Relaxed structures: amorphous Y0.7Ti0.3O1.2N0.3 on GaN

The learned potential PET-MAD made the insulator by melting and quenching. DFT then relaxed each cell, the stacks only partly.

A periodic stack with two interfaces, and hydrogen caps where the channel is cut (Ga120H18N134O59Ti13Y30), relaxed in r2SCAN:
374
Lattice="9.5674 5.5237 0 -9.5674 5.5237 0 0 0 45.651" pbc="T T T"
Ga 4.723 2.793 0.002
Ga -4.862 2.887 0.026
Ga 3.335 5.638 0.042
Ga -1.595 8.312 0.076
Ga -9.515 5.536 0.156
N -1.619 4.613 0.544
N -0.016 1.902 0.632
N 3.122 1.881 0.626
N -4.794 4.702 0.645
N 1.635 4.731 0.594
N -3.222 7.384 0.603
N 6.297 7.375 0.586
N -7.923 4.577 0.673
N 4.832 4.608 0.661
N 7.998 4.617 0.688
N -0.032 7.367 0.687
N 3.175 7.444 0.683
Ga -1.601 4.601 2.542
Ga 3.177 1.843 2.578
Ga -0.005 1.86 2.582
Ga -7.955 4.592 2.603
Ga -4.784 4.62 2.59
Ga 1.6 4.625 2.571
Ga 4.795 4.603 2.599
Ga 7.97 4.605 2.62
Ga -3.197 7.361 2.573
Ga 0.001 7.364 2.612
Ga 3.185 7.379 2.609
Ga 6.367 7.365 2.553
N 0 0 3.237
N -4.784 2.762 3.237
N -1.595 2.762 3.237
N 1.595 2.762 3.237
N 4.784 2.762 3.237
N -6.378 5.524 3.237
N -3.189 5.524 3.237
N 0 5.524 3.237
N 3.189 5.524 3.237
N 6.378 5.524 3.237
N -1.595 8.286 3.237
N 1.595 8.286 3.237
Ga 0 0 5.194
Ga -4.784 2.762 5.194
Ga -1.595 2.762 5.194
Ga 1.595 2.762 5.194
Ga 4.784 2.762 5.194
Ga -6.378 5.524 5.194
Ga -3.189 5.524 5.194
Ga 0 5.524 5.194
Ga 3.189 5.524 5.194
Ga 6.378 5.524 5.194
Ga -1.595 8.286 5.194
Ga 1.595 8.286 5.194
N -3.189 1.841 5.835
N 0 1.841 5.835
N 3.189 1.841 5.835
N -7.973 4.603 5.835
N -4.784 4.603 5.835
N -1.595 4.603 5.835
N 1.595 4.603 5.835
N 4.784 4.603 5.835
N 7.973 4.603 5.835
N -3.189 7.365 5.835
N 0 7.365 5.835
N 3.189 7.365 5.835
Ga -3.189 1.841 7.792
Ga 0 1.841 7.792
Ga 3.189 1.841 7.792
Ga -7.973 4.603 7.792
Ga -4.784 4.603 7.792
Ga -1.595 4.603 7.792
Ga 1.595 4.603 7.792
Ga 4.784 4.603 7.792
Ga 7.973 4.603 7.792
Ga -3.189 7.365 7.792
Ga 0 7.365 7.792
Ga 3.189 7.365 7.792
N 0 0 8.432
N -4.784 2.762 8.432
N -1.595 2.762 8.432
N 1.595 2.762 8.432
N 4.784 2.762 8.432
N -6.378 5.524 8.432
N -3.189 5.524 8.432
N 0 5.524 8.432
N 3.189 5.524 8.432
N 6.378 5.524 8.432
N -1.595 8.286 8.432
N 1.595 8.286 8.432
Ga 0 0 10.389
Ga -4.784 2.762 10.389
Ga -1.595 2.762 10.389
Ga 1.595 2.762 10.389
Ga 4.784 2.762 10.389
Ga -6.378 5.524 10.389
Ga -3.189 5.524 10.389
Ga 0 5.524 10.389
Ga 3.189 5.524 10.389
Ga 6.378 5.524 10.389
Ga -1.595 8.286 10.389
Ga 1.595 8.286 10.389
N -3.189 1.841 11.029
N 0 1.841 11.029
N 3.189 1.841 11.029
N -7.973 4.603 11.029
N -4.784 4.603 11.029
N -1.595 4.603 11.029
N 1.595 4.603 11.029
N 4.784 4.603 11.029
N 7.973 4.603 11.029
N -3.189 7.365 11.029
N 0 7.365 11.029
N 3.189 7.365 11.029
H -3.189 1.841 12.049
H 0 1.841 12.049
H 3.189 1.841 12.049
H -7.973 4.603 12.049
H -1.595 4.603 12.049
H 4.784 4.603 12.049
H -3.189 7.365 12.049
H 0 7.365 12.049
H 3.189 7.365 12.049
H -3.189 1.841 16.009
H 0 1.841 16.009
H 3.189 1.841 16.009
H -7.973 4.603 16.009
H -1.595 4.603 16.009
H 4.784 4.603 16.009
H -3.189 7.365 16.009
H 0 7.365 16.009
H 3.189 7.365 16.009
N -3.189 1.841 17.029
N 0 1.841 17.029
N 3.189 1.841 17.029
N -7.973 4.603 17.029
N -4.784 4.603 17.029
N -1.595 4.603 17.029
N 1.595 4.603 17.029
N 4.784 4.603 17.029
N 7.973 4.603 17.029
N -3.189 7.365 17.029
N 0 7.365 17.029
N 3.189 7.365 17.029
Ga 0 0 17.669
Ga -4.784 2.762 17.669
Ga -1.595 2.762 17.669
Ga 1.595 2.762 17.669
Ga 4.784 2.762 17.669
Ga -6.378 5.524 17.669
Ga -3.189 5.524 17.669
Ga 0 5.524 17.669
Ga 3.189 5.524 17.669
Ga 6.378 5.524 17.669
Ga -1.595 8.286 17.669
Ga 1.595 8.286 17.669
N 0 0 19.626
N -4.784 2.762 19.626
N -1.595 2.762 19.626
N 1.595 2.762 19.626
N 4.784 2.762 19.626
N -6.378 5.524 19.626
N -3.189 5.524 19.626
N 0 5.524 19.626
N 3.189 5.524 19.626
N 6.378 5.524 19.626
N -1.595 8.286 19.626
N 1.595 8.286 19.626
Ga -3.189 1.841 20.266
Ga 0 1.841 20.266
Ga 3.189 1.841 20.266
Ga -7.973 4.603 20.266
Ga -4.784 4.603 20.266
Ga -1.595 4.603 20.266
Ga 1.595 4.603 20.266
Ga 4.784 4.603 20.266
Ga 7.973 4.603 20.266
Ga -3.189 7.365 20.266
Ga 0 7.365 20.266
Ga 3.189 7.365 20.266
N -3.189 1.841 22.223
N 0 1.841 22.223
N 3.189 1.841 22.223
N -7.973 4.603 22.223
N -4.784 4.603 22.223
N -1.595 4.603 22.223
N 1.595 4.603 22.223
N 4.784 4.603 22.223
N 7.973 4.603 22.223
N -3.189 7.365 22.223
N 0 7.365 22.223
N 3.189 7.365 22.223
Ga 0 0 22.863
Ga -4.784 2.762 22.863
Ga -1.595 2.762 22.863
Ga 1.595 2.762 22.863
Ga 4.784 2.762 22.863
Ga -6.378 5.524 22.863
Ga -3.189 5.524 22.863
Ga 0 5.524 22.863
Ga 3.189 5.524 22.863
Ga 6.378 5.524 22.863
Ga -1.595 8.286 22.863
Ga 1.595 8.286 22.863
N 0 0 24.82
N -4.784 2.762 24.82
N -1.595 2.762 24.82
N 1.595 2.762 24.82
N 4.784 2.762 24.82
N -6.378 5.524 24.82
N -3.189 5.524 24.82
N 0 5.524 24.82
N 3.189 5.524 24.82
N 6.378 5.524 24.82
N -1.595 8.286 24.82
N 1.595 8.286 24.82
Ga 0 7.368 25.448
Ga -1.594 10.12 25.449
Ga -3.188 1.843 25.468
Ga -0.007 1.841 25.459
Ga -4.777 4.597 25.494
Ga -1.593 4.597 25.465
Ga 1.604 4.597 25.487
Ga 4.781 4.597 25.47
Ga -6.365 7.358 25.478
Ga -3.19 7.363 25.46
Ga 3.185 7.366 25.485
Ga 1.597 10.124 25.462
N -0.007 1.818 27.409
N -1.572 4.566 27.407
N 4.785 4.572 27.413
N -6.332 7.309 27.447
N -3.187 7.334 27.386
N 6.382 7.35 27.418
N 0.006 7.351 27.369
N 3.169 7.356 27.448
N -1.589 10.093 27.387
N 1.607 10.119 27.408
N 1.636 4.544 27.481
N -4.75 4.56 27.487
Ga 1.628 2.659 28.033
Ga 0.019 5.521 28.015
Ga 6.39 5.498 28.002
Ga -1.595 8.242 28.045
Ga -0.009 11.017 28.003
Ga -1.597 2.733 28.083
Ga -6.353 5.462 28.081
Ga -3.143 5.524 28.058
Ga 3.231 5.509 28.1
Ga 4.776 8.227 28.115
Ga -4.748 8.251 28.113
Ga 1.562 8.286 28.072
O 1.551 2.251 29.886
O -2.872 5.538 29.905
N 6.401 5.452 29.914
N 0.034 5.615 29.907
N -1.657 8.214 29.945
O -4.537 8.299 29.933
O 1.313 8.357 29.91
O 0.001 10.955 29.877
O -1.554 2.699 29.974
O -6.483 5.283 29.957
O 3.397 5.731 29.956
O 4.887 8.025 29.966
Ti 6.391 3.719 30.74
Ti -7.787 6.076 30.841
Ti -1.36 6.368 30.785
Y 0.253 3.629 30.934
Ti 5.043 6.255 30.916
Ti -0.133 9.145 30.994
Y -3.295 3.766 31.203
Y 1.808 6.594 31.215
Y 8.089 6.349 31.413
O 5.038 4.555 32.03
O -0.135 7.454 32.007
O 6.164 7.174 32.09
N 0.957 10.311 32.139
O -1.504 5.015 32.233
N -1.783 9.711 32.173
O 1.628 4.593 32.386
O -6.916 6.776 32.396
O -0.243 2.25 32.635
O -4.341 4.73 32.803
Y 3.387 3.286 33.039
Y -6.406 4.244 32.972
N 2.763 7.589 33.014
Y 1.037 0.972 34.002
Y 6.338 4.088 33.996
Y 0.231 8.38 34.013
Y 0.063 4.089 34.089
Y -3.075 5.914 34.121
O -4.505 7.791 34.277
Ti 2.769 6.501 34.493
O 4.067 5.18 34.632
O 1.997 2.899 34.669
O -7.74 4.52 34.712
O -1.792 7.959 34.695
O 0.889 6.212 34.771
O -1.565 4.857 35.252
O -0.168 1.941 35.597
O -4.394 5.126 35.845
O 3.186 7.446 36.016
N 6.953 4.807 36.059
O 0.112 8.566 36.386
Y -0.51 6.144 36.64
Y -4.925 7.215 36.558
Y -1.672 1.142 36.804
Ti -1.708 8.875 36.751
Y 2.24 9.458 36.818
Y 4.472 5.717 36.932
Y 1.612 2.708 36.968
O -2.637 7.319 37.134
O 3.745 3.624 37.164
O -6.956 6.159 37.151
O -3.469 2.186 37.298
Ti -4.001 4 37.288
O 0.668 4.578 37.432
N -5.477 3.906 38.329
O -2.711 4.668 38.457
O 5.783 5.193 38.743
O -1.397 9.305 38.704
O -0.789 1.419 38.752
O -4.771 7.113 38.784
O 3.174 5.866 38.88
O -0.461 6.678 38.88
O 1.51 8.962 39.006
N 1.982 2.555 39.285
Y -2.701 6.692 39.417
Y 4.062 3.701 39.481
Y -6.315 5.807 39.501
Y 1.054 5.041 39.553
Y -2.45 2.789 39.705
Y 3.251 7.905 39.842
Ti 7.04 4.721 39.869
Ti 0.206 8.098 39.976
Ti 0.464 1.976 40.069
O -3.45 8.877 40.632
N -0.488 3.484 40.668
O 7.047 6.273 40.979
N 1.293 6.963 41.005
O -6.304 4.173 41.22
O 1.1 0.833 41.446
O 2.919 4.126 41.35
O -1.718 6.6 41.449
N -3.646 3.561 41.465
O -4.956 6.454 41.459
O -0.333 9.119 41.52
Ti -4.783 4.655 42.447
Y -1.61 4.435 42.524
Y 2.866 2.099 42.59
Y -3.342 7.717 42.604
Y -1.046 0.743 42.73
Y 1.635 9.898 42.659
Ti -0.189 7.496 42.802
Y 2.058 5.363 42.882
Y 5.62 7.132 42.939
O -3.369 5.561 43.63
N -1.873 2.545 43.657
O -6.42 5.63 43.724
O -0.101 5.644 43.683
O 4.564 2.752 43.825
O -5.045 3.262 43.816
O 1.592 3.283 43.817
O 6.708 5.413 43.773
N 1.268 7.967 43.758
O 3.788 5.982 43.895
O -1.592 8.104 43.875
O -9.261 5.403 44.02
Ga -1.651 2.73 45.511
Ga 1.554 2.873 45.629
Ga 6.426 5.493 45.605
Ga -6.402 5.571 45.606
Ga -3.225 5.556 45.556
Ga -0.024 5.571 45.628
Ga 1.555 8.26 45.626

A periodic stack with two interfaces, and hydrogen caps where the channel is cut (Ga120H18N134O59Ti13Y30), relaxed in r2SCAN:
374
Lattice="9.5674 5.5237 0 -9.5674 5.5237 0 0 0 47.1599" pbc="T T T"
Ga 1.568 2.806 0.027
Ga -1.581 8.36 0.03
Ga -3.195 5.47 0.054
Ga -4.72 8.236 0.089
Ga 0.044 0.05 0.374
Ga 6.363 5.577 0.423
N 3.169 7.305 0.502
N -3.235 1.911 0.589
N -7.952 4.591 0.603
N 1.629 4.646 0.613
N 4.801 4.589 0.629
N 0.012 7.408 0.567
N -0.052 1.878 0.703
N 3.187 1.871 0.662
N -4.82 4.605 0.667
N -1.573 4.598 0.67
N 7.99 4.665 0.73
N -3.114 7.34 0.687
Ga 1.605 4.625 2.535
Ga 3.18 7.342 2.472
Ga 0.016 7.363 2.532
Ga 3.183 1.841 2.597
Ga -3.199 1.893 2.606
Ga -0.007 1.873 2.644
Ga -4.788 4.6 2.588
Ga -1.582 4.613 2.584
Ga 4.743 4.594 2.604
Ga -3.176 7.354 2.609
Ga 1.626 10.099 2.595
Ga -1.59 10.114 2.699
N 0 0 3.237
N -4.784 2.762 3.237
N -1.595 2.762 3.237
N 1.595 2.762 3.237
N 4.784 2.762 3.237
N -6.378 5.524 3.237
N -3.189 5.524 3.237
N 0 5.524 3.237
N 3.189 5.524 3.237
N 6.378 5.524 3.237
N -1.595 8.286 3.237
N 1.595 8.286 3.237
Ga 0 0 5.194
Ga -4.784 2.762 5.194
Ga -1.595 2.762 5.194
Ga 1.595 2.762 5.194
Ga 4.784 2.762 5.194
Ga -6.378 5.524 5.194
Ga -3.189 5.524 5.194
Ga 0 5.524 5.194
Ga 3.189 5.524 5.194
Ga 6.378 5.524 5.194
Ga -1.595 8.286 5.194
Ga 1.595 8.286 5.194
N -3.189 1.841 5.834
N 0 1.841 5.834
N 3.189 1.841 5.834
N -7.973 4.603 5.834
N -4.784 4.603 5.834
N -1.595 4.603 5.834
N 1.595 4.603 5.834
N 4.784 4.603 5.834
N 7.973 4.603 5.834
N -3.189 7.365 5.834
N 0 7.365 5.834
N 3.189 7.365 5.834
Ga -3.189 1.841 7.791
Ga 0 1.841 7.791
Ga 3.189 1.841 7.791
Ga -7.973 4.603 7.791
Ga -4.784 4.603 7.791
Ga -1.595 4.603 7.791
Ga 1.595 4.603 7.791
Ga 4.784 4.603 7.791
Ga 7.973 4.603 7.791
Ga -3.189 7.365 7.791
Ga 0 7.365 7.791
Ga 3.189 7.365 7.791
N 0 0 8.432
N -4.784 2.762 8.432
N -1.595 2.762 8.432
N 1.595 2.762 8.432
N 4.784 2.762 8.432
N -6.378 5.524 8.432
N -3.189 5.524 8.432
N 0 5.524 8.432
N 3.189 5.524 8.432
N 6.378 5.524 8.432
N -1.595 8.286 8.432
N 1.595 8.286 8.432
Ga 0 0 10.389
Ga -4.784 2.762 10.389
Ga -1.595 2.762 10.389
Ga 1.595 2.762 10.389
Ga 4.784 2.762 10.389
Ga -6.378 5.524 10.389
Ga -3.189 5.524 10.389
Ga 0 5.524 10.389
Ga 3.189 5.524 10.389
Ga 6.378 5.524 10.389
Ga -1.595 8.286 10.389
Ga 1.595 8.286 10.389
N -3.189 1.841 11.029
N 0 1.841 11.029
N 3.189 1.841 11.029
N -7.973 4.603 11.029
N -4.784 4.603 11.029
N -1.595 4.603 11.029
N 1.595 4.603 11.029
N 4.784 4.603 11.029
N 7.973 4.603 11.029
N -3.189 7.365 11.029
N 0 7.365 11.029
N 3.189 7.365 11.029
H -3.189 1.841 12.049
H 0 1.841 12.049
H 3.189 1.841 12.049
H -7.973 4.603 12.049
H -1.595 4.603 12.049
H 4.784 4.603 12.049
H -3.189 7.365 12.049
H 0 7.365 12.049
H 3.189 7.365 12.049
H -3.189 1.841 16.009
H 0 1.841 16.009
H 3.189 1.841 16.009
H -7.973 4.603 16.009
H -1.595 4.603 16.009
H 4.784 4.603 16.009
H -3.189 7.365 16.009
H 0 7.365 16.009
H 3.189 7.365 16.009
N -3.189 1.841 17.029
N 0 1.841 17.029
N 3.189 1.841 17.029
N -7.973 4.603 17.029
N -4.784 4.603 17.029
N -1.595 4.603 17.029
N 1.595 4.603 17.029
N 4.784 4.603 17.029
N 7.973 4.603 17.029
N -3.189 7.365 17.029
N 0 7.365 17.029
N 3.189 7.365 17.029
Ga 0 0 17.669
Ga -4.784 2.762 17.669
Ga -1.595 2.762 17.669
Ga 1.595 2.762 17.669
Ga 4.784 2.762 17.669
Ga -6.378 5.524 17.669
Ga -3.189 5.524 17.669
Ga 0 5.524 17.669
Ga 3.189 5.524 17.669
Ga 6.378 5.524 17.669
Ga -1.595 8.286 17.669
Ga 1.595 8.286 17.669
N 0 0 19.626
N -4.784 2.762 19.626
N -1.595 2.762 19.626
N 1.595 2.762 19.626
N 4.784 2.762 19.626
N -6.378 5.524 19.626
N -3.189 5.524 19.626
N 0 5.524 19.626
N 3.189 5.524 19.626
N 6.378 5.524 19.626
N -1.595 8.286 19.626
N 1.595 8.286 19.626
Ga -3.189 1.841 20.266
Ga 0 1.841 20.266
Ga 3.189 1.841 20.266
Ga -7.973 4.603 20.266
Ga -4.784 4.603 20.266
Ga -1.595 4.603 20.266
Ga 1.595 4.603 20.266
Ga 4.784 4.603 20.266
Ga 7.973 4.603 20.266
Ga -3.189 7.365 20.266
Ga 0 7.365 20.266
Ga 3.189 7.365 20.266
N -3.189 1.841 22.223
N 0 1.841 22.223
N 3.189 1.841 22.223
N -7.973 4.603 22.223
N -4.784 4.603 22.223
N -1.595 4.603 22.223
N 1.595 4.603 22.223
N 4.784 4.603 22.223
N 7.973 4.603 22.223
N -3.189 7.365 22.223
N 0 7.365 22.223
N 3.189 7.365 22.223
Ga 0 0 22.863
Ga -4.784 2.762 22.863
Ga -1.595 2.762 22.863
Ga 1.595 2.762 22.863
Ga 4.784 2.762 22.863
Ga -6.378 5.524 22.863
Ga -3.189 5.524 22.863
Ga 0 5.524 22.863
Ga 3.189 5.524 22.863
Ga 6.378 5.524 22.863
Ga -1.595 8.286 22.863
Ga 1.595 8.286 22.863
N 0 0 24.82
N -4.784 2.762 24.82
N -1.595 2.762 24.82
N 1.595 2.762 24.82
N 4.784 2.762 24.82
N -6.378 5.524 24.82
N -3.189 5.524 24.82
N 0 5.524 24.82
N 3.189 5.524 24.82
N 6.378 5.524 24.82
N -1.595 8.286 24.82
N 1.595 8.286 24.82
Ga -1.596 4.609 25.433
Ga 1.585 4.596 25.44
Ga -3.192 1.842 25.477
Ga 0.008 1.835 25.456
Ga -7.97 4.604 25.487
Ga -4.79 4.599 25.469
Ga 4.785 4.593 25.454
Ga -6.377 7.364 25.485
Ga -3.198 7.373 25.497
Ga -0.004 7.369 25.482
Ga 3.193 7.37 25.468
Ga -1.587 10.122 25.478
N -3.175 1.835 27.446
N 0.018 1.819 27.391
N -4.801 4.582 27.409
N -1.606 4.623 27.352
N 1.56 4.581 27.37
N 4.77 4.576 27.39
N -6.393 7.353 27.441
N -0.017 7.368 27.445
N 3.208 7.351 27.419
N -1.579 10.105 27.425
N 1.604 10.113 27.445
N -3.234 7.377 27.473
Ga 3.164 5.485 27.941
Ga -1.561 2.799 27.962
Ga -3.204 5.501 28.014
Ga -0.013 5.517 28.015
Ga 6.361 5.482 28.024
Ga -4.767 2.758 28.098
Ga 1.585 2.758 28.051
Ga 4.722 2.768 28.148
Ga -6.37 5.511 28.096
Ga -1.624 8.276 28.114
Ga 1.61 8.262 28.073
Ga 0.012 11.038 28.076
O -1.241 2.862 29.774
O -3.218 5.345 29.831
O 6.411 5.336 29.839
O 2.987 5.374 29.77
O 1.598 2.842 29.938
O -0.129 5.342 29.854
O -9.517 5.548 29.95
O -6.278 5.563 29.948
O 1.68 8.162 29.903
O -4.806 2.79 29.965
O 4.477 2.986 30
O -1.697 8.206 29.994
Ti 0.094 3.793 30.849
Y -1.81 1.102 30.886
Y 3.285 7.134 30.986
Ti 3.197 4.05 31.068
Y -4.717 4.72 31.126
Y -1.785 6.287 31.225
Y -7.83 6.463 31.25
Y 0.154 9.039 31.186
Y 6.148 3.644 31.283
O 1.561 4.478 32.036
O -0.073 2.146 32.113
N 4.428 4.935 32.059
O -1.096 4.434 32.181
O 7.987 4.747 32.185
O -7.909 4.604 32.378
N -3.788 6.694 32.419
O -0.159 7.242 32.373
O -2.829 2.146 32.594
O 2.905 2.006 32.869
O 3.7 7.918 32.983
Ti -1.406 2.849 33.488
Y 0.485 5.572 33.646
Ti -5.1 6.904 33.735
Y 5.182 6.369 33.765
Ti 8.521 5.175 33.972
Y 2.251 9.037 34.253
N -0.584 1.445 34.581
Y 1.599 2.379 34.739
O -1.194 4.315 34.651
O 0.119 9.546 34.732
N -5.697 5.321 34.777
N 6.994 5.07 34.922
O 1.171 7.142 35.01
O 4.089 5.536 35.326
O -3.204 2.239 35.367
O 1.335 4.331 35.508
N -5.194 7.832 35.456
Y -4.361 3.886 36.128
Ti -1.969 1.16 36.174
Y -0.487 8.1 36.297
Ti -5.966 6.407 36.355
Y 5.414 4.234 36.463
O 3.221 8.422 36.477
Y 2.457 6.137 36.588
O 1.867 1.315 36.674
Y -0.618 4.301 36.791
O -2.679 4.778 37.144
O -0.805 2.177 37.301
O -2.521 8.176 37.428
O 6.906 5.613 37.49
N 0.244 6.275 37.645
O 0.308 9.605 37.633
O -5.224 5.363 37.7
O 3.954 5.085 38.028
Y 2.312 9.268 38.329
Y -3.25 6.346 38.46
Y 0.653 1.315 38.801
Y -1.597 9.764 38.893
O 2.386 7.192 39.208
Ti 0.419 6.634 39.483
Ti 3.831 5.947 39.637
O -7.408 5.422 39.656
O -1.586 5.82 39.859
O 0.78 3.118 40.036
O 8.622 6.011 39.985
O -0.354 8.188 40.009
O 5.265 6.823 40.129
O -4.383 6.864 40.445
O 6.518 3.783 40.484
N 3.612 4.587 40.95
O 0.881 5.653 41.057
Ti 4.805 2.995 41.329
Ti 1.971 3.731 41.335
Y -1.019 4.241 41.289
Y 7.005 6.249 41.355
Y -2.008 7.453 41.38
Y -6.314 5.669 41.461
N 2.958 2.284 42.038
O -2.236 2.699 42.191
O -2.248 5.494 42.698
O 0.709 3.97 42.891
O -5.307 4.249 42.858
N -3.847 8.288 42.917
O -7.812 4.885 43.048
O -0.545 7.695 43.063
O 7.494 5.236 43.267
Y 1.293 6.35 43.748
Y -3.367 3.748 43.818
Y -0.186 9.649 43.808
Y 3.205 2.441 44.318
Ti -6.559 4.141 44.299
Y 5.795 4.425 44.401
Y -2.392 6.931 44.393
Ti -0.037 3.587 44.577
N 3.49 5.043 44.898
N 1.614 8.443 44.991
O -1.671 2.836 45.249
O -5.034 3.081 45.214
N -0.053 5.403 45.196
O -6.416 5.706 45.306
N 1.261 2.626 45.372
O -3.222 5.307 45.412
O -1.75 8.896 45.41
O -4.456 8.069 45.46
Ga 3.208 5.439 46.736
Ga 1.608 8.253 46.891
Ga 4.684 8.328 47.018
Ga -1.618 2.805 47.103
Ga 0.014 5.529 47.074
Ga -6.358 5.574 47.152
